Relaxed structures from a DFT study of S on As's site at the Ga core of the 30° Shockley partial in GaAs (F-43m)

They can include metastable forms and reference structures, such as a clean host or a free molecule. Learned potentials proposed many of the starting structures, and made any amorphous part.

The defect in the perfect supercell (As287Ga288S, charge +1), relaxed in r2SCAN:
576
Lattice="20.8284 -19.6372 0 20.8284 19.6372 0 0 0 16.0337" pbc="T T T"
As 20.829 -17.183 0
Ga 23.145 -16.365 -0.001
As 16.201 -13.91 0
As 23.144 -13.911 0
Ga 18.516 -13.092 0
Ga 25.458 -13.093 0
As 11.572 -10.637 0
As 18.515 -10.638 0
As 25.458 -10.637 0
Ga 13.886 -9.819 0
Ga 20.829 -9.819 0
Ga 27.771 -9.821 0.001
As 13.886 -7.365 0
As 20.829 -7.365 0
As 27.768 -7.365 0
Ga 30.078 -6.555 0.012
Ga 9.258 -6.546 0
Ga 16.201 -6.546 0
Ga 23.142 -6.546 0
As 9.257 -4.092 0
As 16.201 -4.092 0
As 23.144 -4.091 0
As 37.01 -4.099 0.005
Ga 4.63 -3.273 0
Ga 11.572 -3.274 0
Ga 18.514 -3.273 0
Ga 25.455 -3.27 0.002
Ga 32.385 -3.261 0.026
As 4.63 -0.819 0
As 11.572 -0.819 0
As 18.514 -0.818 0
As 25.454 -0.817 0
As 39.342 -0.817 0.002
Ga 0.005 0.002 -0.001
Ga 6.945 -0.001 0
Ga 13.886 -0.002 0
Ga 20.827 0 0
Ga 27.763 0.006 0.002
Ga 34.721 0.011 0.012
As 6.944 2.454 0
As 13.885 2.454 0
As 20.827 2.455 0
As 27.769 2.457 0
As 34.715 2.46 0
Ga 9.258 3.272 0
Ga 16.199 3.272 0
Ga 23.14 3.274 0
Ga 30.082 3.274 0.002
Ga 37.032 3.275 0.001
As 9.258 5.728 0
As 16.199 5.729 0
As 23.142 5.728 0
As 30.086 5.727 0
Ga 11.571 6.542 -0.001
Ga 18.514 6.543 0
Ga 25.456 6.546 0
Ga 32.4 6.547 0
As 11.57 9.002 0.002
As 18.515 8.999 0.001
As 25.457 9 0
Ga 20.831 9.817 0
Ga 27.772 9.818 0
As 13.888 12.295 0.005
As 20.83 12.272 0.001
As 27.772 12.272 0
Ga 16.213 13.083 -0.001
Ga 23.146 13.091 0
As 23.142 15.546 0
Ga 19.675 -16.362 2.005
As 19.673 -13.909 2.004
As 26.614 -13.911 2.004
Ga 15.044 -13.091 2.004
Ga 21.988 -13.091 2.004
As 15.044 -10.638 2.004
As 21.987 -10.637 2.004
As 28.926 -10.639 2.005
Ga 10.414 -9.819 2.005
Ga 17.358 -9.819 2.004
Ga 24.301 -9.819 2.004
As 10.415 -7.365 2.004
As 17.358 -7.365 2.004
As 24.3 -7.364 2.004
As 31.239 -7.368 2.01
Ga 33.548 -6.554 2.015
Ga 12.729 -6.547 2.004
Ga 19.671 -6.546 2.004
Ga 26.612 -6.546 2.006
As 5.785 -4.092 2.004
As 12.729 -4.092 2.005
As 19.672 -4.091 2.005
As 26.624 -4.091 1.999
As 33.57 -4.099 1.995
Ga 8.101 -3.274 2.004
Ga 15.044 -3.274 2.005
Ga 21.985 -3.272 2.005
Ga 28.937 -3.267 2.005
Ga 35.877 -3.261 2.016
As 1.157 -0.818 2.004
As 8.101 -0.819 2.004
As 15.043 -0.819 2.004
As 21.985 -0.818 2.005
As 28.928 -0.817 2.002
As 35.875 -0.812 2.009
Ga 3.474 0 2.004
Ga 10.415 -0.001 2.004
Ga 17.356 0 2.005
Ga 24.296 0.002 2.005
Ga 31.241 -0.009 2.006
Ga 38.192 0.006 2.008
As 31.247 2.446 1.999
As 3.472 2.454 2.004
As 10.415 2.454 2.004
As 17.356 2.455 2.004
As 24.298 2.456 2.005
As 38.188 2.458 2.005
Ga 5.787 3.271 2.004
Ga 12.728 3.271 2.004
Ga 19.67 3.272 2.005
Ga 26.61 3.275 2.005
Ga 33.557 3.276 2.006
As 12.728 5.728 2.004
As 19.67 5.727 2.005
As 26.613 5.728 2.005
As 33.557 5.728 2.004
Ga 8.1 6.542 2.005
Ga 15.039 6.55 2.001
Ga 21.985 6.545 2.004
Ga 28.927 6.545 2.005
As 15.039 9.011 2
As 21.985 9 2.005
As 28.928 8.999 2.005
Ga 10.411 9.812 2.008
Ga 17.357 9.816 2.003
Ga 24.3 9.819 2.004
As 17.358 12.272 2.007
As 24.3 12.273 2.005
Ga 19.674 13.092 2.003
Ga 26.615 13.091 2.004
As 19.661 15.546 2
Ga 21.982 16.366 2.001
As 20.83 -17.182 4.009
Ga 23.145 -16.364 4.008
As 16.202 -13.908 4.009
As 23.144 -13.91 4.008
Ga 18.517 -13.09 4.008
Ga 25.458 -13.093 4.008
As 11.572 -10.638 4.008
As 18.516 -10.637 4.008
As 25.457 -10.638 4.009
Ga 13.886 -9.819 4.008
Ga 20.83 -9.818 4.008
Ga 27.769 -9.821 4.01
As 13.886 -7.365 4.008
As 20.83 -7.364 4.008
As 27.769 -7.366 4.009
Ga 9.258 -6.546 4.009
Ga 16.201 -6.547 4.008
Ga 23.143 -6.545 4.008
Ga 30.079 -6.548 4.013
As 9.257 -4.092 4.009
As 16.201 -4.092 4.009
As 23.148 -4.091 4.007
As 30.086 -4.093 4.009
As 37.03 -4.091 4.012
Ga 4.627 -3.273 4.007
Ga 11.572 -3.274 4.009
Ga 18.515 -3.273 4.009
Ga 25.462 -3.271 4.006
Ga 32.392 -3.267 4.007
As 4.629 -0.819 4.008
As 11.572 -0.819 4.008
As 18.514 -0.818 4.009
As 25.457 -0.818 4.007
As 32.403 -0.817 4.009
As 39.345 -0.816 4.01
Ga 0.004 0.002 4.009
Ga 6.944 -0.001 4.008
Ga 13.886 -0.001 4.008
Ga 20.827 0 4.009
Ga 27.768 0.002 4.009
Ga 34.715 0.008 4.013
As 6.943 2.454 4.008
As 13.885 2.455 4.008
As 20.827 2.455 4.009
As 27.771 2.455 4.007
As 34.716 2.458 4.009
Ga 9.257 3.27 4.008
Ga 16.198 3.275 4.007
Ga 23.14 3.274 4.009
Ga 30.086 3.268 4.006
Ga 37.031 3.277 4.01
As 9.257 5.726 4.009
As 16.197 5.732 4.006
As 23.141 5.728 4.009
As 30.087 5.723 4.006
Ga 11.57 6.542 4.009
Ga 18.512 6.545 4.008
Ga 25.455 6.546 4.009
Ga 32.4 6.546 4.008
As 11.57 8.998 4.01
As 18.513 9.001 4.008
As 25.456 9 4.009
Ga 13.883 9.816 4.009
Ga 20.828 9.819 4.008
Ga 27.771 9.817 4.009
As 13.887 12.273 4.011
As 20.828 12.274 4.008
As 27.771 12.272 4.009
Ga 16.201 13.091 4.01
Ga 23.143 13.092 4.008
As 23.138 15.546 4.006
Ga 18.517 16.368 4.009
Ga 19.675 -16.362 6.013
As 19.673 -13.909 6.013
As 26.614 -13.911 6.013
Ga 15.044 -13.09 6.013
Ga 21.988 -13.091 6.013
As 15.044 -10.637 6.013
As 21.987 -10.637 6.013
As 28.927 -10.639 6.013
Ga 10.414 -9.819 6.013
Ga 17.359 -9.819 6.013
Ga 24.3 -9.819 6.013
As 10.415 -7.365 6.013
As 17.358 -7.364 6.013
As 24.299 -7.364 6.013
As 31.242 -7.366 6.013
Ga 12.729 -6.547 6.013
Ga 19.672 -6.546 6.013
Ga 26.611 -6.546 6.013
Ga 33.552 -6.546 6.012
As 5.782 -4.091 6.013
As 12.729 -4.092 6.013
As 19.676 -4.091 6.013
As 26.616 -4.092 6.013
As 33.558 -4.091 6.012
Ga 8.098 -3.274 6.013
Ga 15.043 -3.274 6.013
Ga 21.99 -3.272 6.013
Ga 28.925 -3.269 6.013
Ga 35.87 -3.267 6.013
As 1.158 -0.818 6.013
As 8.1 -0.819 6.013
As 15.043 -0.819 6.013
As 21.986 -0.818 6.013
As 28.928 -0.817 6.013
As 35.874 -0.816 6.013
Ga 3.474 0 6.013
Ga 10.415 -0.002 6.013
Ga 17.355 0.001 6.013
Ga 24.299 0.001 6.013
Ga 31.238 0.003 6.012
Ga 38.189 0.005 6.013
As 3.473 2.454 6.013
As 10.414 2.453 6.013
As 17.354 2.458 6.013
As 24.3 2.454 6.013
As 31.244 2.454 6.013
As 38.188 2.457 6.013
Ga 5.787 3.272 6.013
Ga 12.728 3.27 6.013
Ga 19.669 3.273 6.013
Ga 26.613 3.273 6.013
Ga 33.557 3.277 6.013
As 12.728 5.726 6.013
As 19.669 5.728 6.013
As 26.614 5.727 6.013
As 33.558 5.729 6.013
Ga 8.099 6.543 6.013
Ga 15.041 6.545 6.013
Ga 21.983 6.546 6.013
Ga 28.929 6.541 6.013
As 15.042 9.001 6.013
As 21.984 9.001 6.013
As 28.929 8.996 6.013
Ga 10.411 9.815 6.013
Ga 17.357 9.817 6.012
Ga 24.299 9.819 6.013
As 17.357 12.273 6.012
As 24.299 12.274 6.013
Ga 19.673 13.092 6.012
Ga 26.614 13.091 6.013
As 19.671 15.546 6.013
Ga 21.987 16.366 6.013
As 20.83 -17.182 8.017
Ga 23.145 -16.364 8.017
As 16.202 -13.908 8.017
As 23.144 -13.91 8.017
Ga 18.517 -13.09 8.017
Ga 25.458 -13.093 8.017
As 11.572 -10.638 8.017
As 18.516 -10.637 8.017
As 25.457 -10.638 8.017
Ga 13.886 -9.819 8.017
Ga 20.83 -9.818 8.017
Ga 27.769 -9.821 8.016
As 13.886 -7.365 8.017
As 20.83 -7.364 8.017
As 27.769 -7.366 8.016
Ga 9.258 -6.546 8.017
Ga 16.201 -6.547 8.017
Ga 23.143 -6.545 8.017
Ga 30.079 -6.548 8.012
As 9.257 -4.092 8.016
As 16.201 -4.092 8.017
As 23.148 -4.091 8.019
As 30.086 -4.093 8.016
As 37.03 -4.091 8.013
Ga 4.627 -3.273 8.018
Ga 11.572 -3.274 8.017
Ga 18.515 -3.273 8.016
Ga 25.462 -3.271 8.019
Ga 32.392 -3.267 8.018
As 4.629 -0.819 8.017
As 11.572 -0.819 8.017
As 18.514 -0.818 8.016
As 25.457 -0.818 8.018
As 32.403 -0.817 8.016
As 39.345 -0.816 8.015
Ga 0.004 0.002 8.016
Ga 6.944 -0.001 8.017
Ga 13.886 -0.001 8.017
Ga 20.827 0 8.016
Ga 27.768 0.002 8.016
Ga 34.715 0.008 8.012
As 6.943 2.454 8.017
As 13.885 2.454 8.017
As 20.827 2.455 8.016
As 27.771 2.455 8.018
As 34.716 2.458 8.016
Ga 9.257 3.27 8.017
Ga 16.198 3.274 8.018
Ga 23.14 3.273 8.016
Ga 30.086 3.268 8.019
Ga 37.031 3.277 8.016
As 9.257 5.726 8.017
As 16.197 5.732 8.019
As 23.141 5.728 8.016
As 30.087 5.723 8.019
Ga 11.57 6.542 8.016
Ga 18.512 6.545 8.017
Ga 25.456 6.546 8.016
Ga 32.4 6.546 8.017
As 11.57 8.998 8.015
As 18.513 9.001 8.017
As 25.456 9 8.016
Ga 13.883 9.816 8.016
Ga 20.828 9.819 8.017
Ga 27.771 9.817 8.016
As 13.887 12.273 8.013
As 20.828 12.274 8.017
As 27.771 12.272 8.016
Ga 16.201 13.091 8.015
Ga 23.143 13.092 8.017
As 23.138 15.546 8.019
Ga 18.517 16.368 8.016
Ga 19.675 -16.362 10.02
As 19.673 -13.909 10.021
As 26.614 -13.911 10.021
Ga 15.044 -13.091 10.021
Ga 21.988 -13.091 10.021
As 15.044 -10.638 10.021
As 21.987 -10.637 10.021
As 28.927 -10.639 10.02
Ga 10.414 -9.819 10.021
Ga 17.358 -9.819 10.021
Ga 24.301 -9.819 10.021
As 10.415 -7.365 10.021
As 17.358 -7.365 10.021
As 24.3 -7.364 10.021
As 31.239 -7.368 10.016
Ga 33.548 -6.554 10.009
Ga 12.729 -6.547 10.021
Ga 19.671 -6.546 10.021
Ga 26.612 -6.546 10.019
As 5.785 -4.092 10.021
As 12.729 -4.092 10.021
As 19.672 -4.091 10.021
As 26.623 -4.092 10.027
As 33.57 -4.099 10.029
Ga 8.101 -3.274 10.021
Ga 15.044 -3.274 10.021
Ga 21.985 -3.272 10.021
Ga 28.936 -3.268 10.02
Ga 35.877 -3.261 10.009
As 1.157 -0.818 10.021
As 8.101 -0.819 10.021
As 15.043 -0.819 10.021
As 21.984 -0.818 10.021
As 28.927 -0.817 10.024
As 35.875 -0.812 10.016
Ga 3.473 0 10.021
Ga 10.415 -0.001 10.021
Ga 17.356 0 10.021
Ga 24.296 0.002 10.02
Ga 31.24 -0.009 10.019
Ga 38.192 0.006 10.017
As 31.247 2.446 10.027
As 3.472 2.454 10.021
As 10.415 2.454 10.021
As 17.356 2.455 10.021
As 24.298 2.456 10.021
As 38.188 2.458 10.02
Ga 5.787 3.271 10.021
Ga 12.728 3.271 10.021
Ga 19.67 3.272 10.021
Ga 26.61 3.275 10.02
Ga 33.557 3.275 10.019
As 12.728 5.728 10.021
As 19.67 5.727 10.021
As 26.613 5.728 10.021
As 33.557 5.728 10.021
Ga 8.1 6.542 10.02
Ga 15.039 6.55 10.024
Ga 21.985 6.545 10.021
Ga 28.928 6.545 10.02
As 15.039 9.011 10.026
As 21.985 9 10.02
As 28.929 8.999 10.021
Ga 10.411 9.812 10.017
Ga 17.357 9.816 10.022
Ga 24.3 9.818 10.021
As 17.359 12.272 10.018
As 24.3 12.273 10.021
Ga 19.674 13.092 10.022
Ga 26.616 13.091 10.021
As 19.661 15.546 10.025
Ga 21.982 16.366 10.024
As 20.829 -17.183 12.025
Ga 23.145 -16.365 12.026
As 16.201 -13.91 12.026
As 23.144 -13.91 12.026
Ga 18.516 -13.091 12.025
Ga 25.459 -13.093 12.025
As 11.572 -10.637 12.025
As 18.515 -10.638 12.025
As 25.458 -10.637 12.026
Ga 13.886 -9.819 12.025
Ga 20.829 -9.819 12.025
Ga 27.771 -9.822 12.024
As 13.886 -7.365 12.025
As 20.829 -7.365 12.025
As 27.768 -7.366 12.025
Ga 30.078 -6.555 12.014
Ga 9.258 -6.546 12.025
Ga 16.2 -6.546 12.025
Ga 23.142 -6.546 12.025
As 9.257 -4.092 12.025
As 16.201 -4.092 12.025
As 23.143 -4.092 12.025
As 30.09 -4.1 12.043
As 37.01 -4.099 12.02
Ga 4.63 -3.273 12.025
Ga 11.572 -3.274 12.025
Ga 18.514 -3.273 12.025
Ga 25.455 -3.27 12.024
Ga 32.384 -3.26 11.997
As 4.63 -0.819 12.025
As 11.572 -0.819 12.025
As 18.514 -0.818 12.025
As 25.454 -0.817 12.025
As 32.41 -0.818 12.043
As 39.342 -0.817 12.024
Ga 0.005 0.002 12.026
Ga 6.945 -0.001 12.025
Ga 13.886 -0.002 12.025
Ga 20.827 0 12.025
Ga 27.763 0.006 12.023
Ga 34.721 0.011 12.014
As 6.944 2.454 12.025
As 13.885 2.454 12.025
As 20.827 2.455 12.025
As 27.769 2.457 12.025
As 34.715 2.459 12.025
Ga 9.258 3.272 12.025
Ga 16.199 3.272 12.025
Ga 23.14 3.274 12.025
Ga 30.082 3.274 12.024
Ga 37.032 3.275 12.024
As 9.257 5.728 12.025
As 16.199 5.729 12.025
As 23.142 5.728 12.025
As 30.086 5.727 12.025
Ga 11.571 6.542 12.026
Ga 18.514 6.543 12.025
Ga 25.456 6.546 12.025
Ga 32.4 6.547 12.025
As 11.57 9.002 12.024
As 18.515 8.999 12.024
As 25.457 9 12.025
Ga 13.879 9.82 12.034
Ga 20.83 9.817 12.025
Ga 27.772 9.818 12.025
As 13.888 12.295 12.02
As 20.83 12.272 12.024
As 27.772 12.272 12.025
Ga 16.213 13.083 12.025
Ga 23.146 13.091 12.025
As 23.142 15.546 12.025
Ga 18.512 16.37 12.034
Ga 19.67 -16.369 14.03
As 19.67 -13.914 14.03
As 26.618 -13.906 14.03
Ga 15.044 -13.09 14.029
Ga 21.986 -13.095 14.03
As 15.044 -10.637 14.03
As 21.985 -10.639 14.03
As 28.934 -10.627 14.03
Ga 10.414 -9.819 14.03
Ga 17.358 -9.819 14.03
Ga 24.299 -9.821 14.03
As 10.415 -7.365 14.03
As 17.358 -7.365 14.03
As 24.299 -7.365 14.03
As 31.237 -7.343 14.029
Ga 33.556 -6.575 14.029
Ga 12.729 -6.546 14.03
Ga 19.671 -6.546 14.03
Ga 26.611 -6.547 14.03
As 5.786 -4.092 14.029
As 12.729 -4.092 14.03
As 19.672 -4.091 14.03
As 26.61 -4.092 14.03
S 33.557 -4.088 14.029
Ga 8.101 -3.274 14.03
Ga 15.043 -3.274 14.03
Ga 21.986 -3.272 14.03
Ga 28.914 -3.262 14.029
Ga 35.901 -3.261 14.029
As 1.159 -0.817 14.029
As 8.101 -0.819 14.029
As 15.043 -0.819 14.03
As 21.984 -0.818 14.03
As 28.921 -0.813 14.029
As 35.851 -0.818 14.03
Ga 3.476 0.001 14.03
Ga 10.415 -0.002 14.03
Ga 17.356 0 14.03
Ga 24.296 0.002 14.03
Ga 31.228 0.01 14.03
Ga 38.189 -0.009 14.029
As 38.179 2.447 14.03
As 3.474 2.456 14.03
As 10.415 2.454 14.03
As 17.356 2.455 14.03
As 24.298 2.456 14.029
As 31.242 2.459 14.03
Ga 5.79 3.274 14.03
Ga 12.729 3.27 14.03
Ga 19.67 3.272 14.029
Ga 26.61 3.276 14.029
Ga 33.557 3.277 14.03
As 12.728 5.727 14.029
As 19.671 5.727 14.029
As 26.613 5.728 14.029
As 33.557 5.729 14.03
Ga 8.105 6.549 14.03
Ga 15.041 6.543 14.03
Ga 21.985 6.545 14.029
Ga 28.927 6.545 14.03
As 15.044 9.003 14.03
As 21.986 9 14.029
As 28.929 8.999 14.029
Ga 10.424 9.82 14.03
Ga 17.362 9.813 14.029
Ga 24.301 9.818 14.029
As 17.363 12.27 14.029
As 24.301 12.273 14.029
Ga 19.679 13.09 14.029
Ga 26.616 13.091 14.029
As 19.671 15.545 14.03
Ga 21.989 16.367 14.03
As 30.091 -4.1 16.015
As 32.411 -0.818 16.016
Ga 13.88 9.821 16.025
Ga 18.512 16.37 16.025
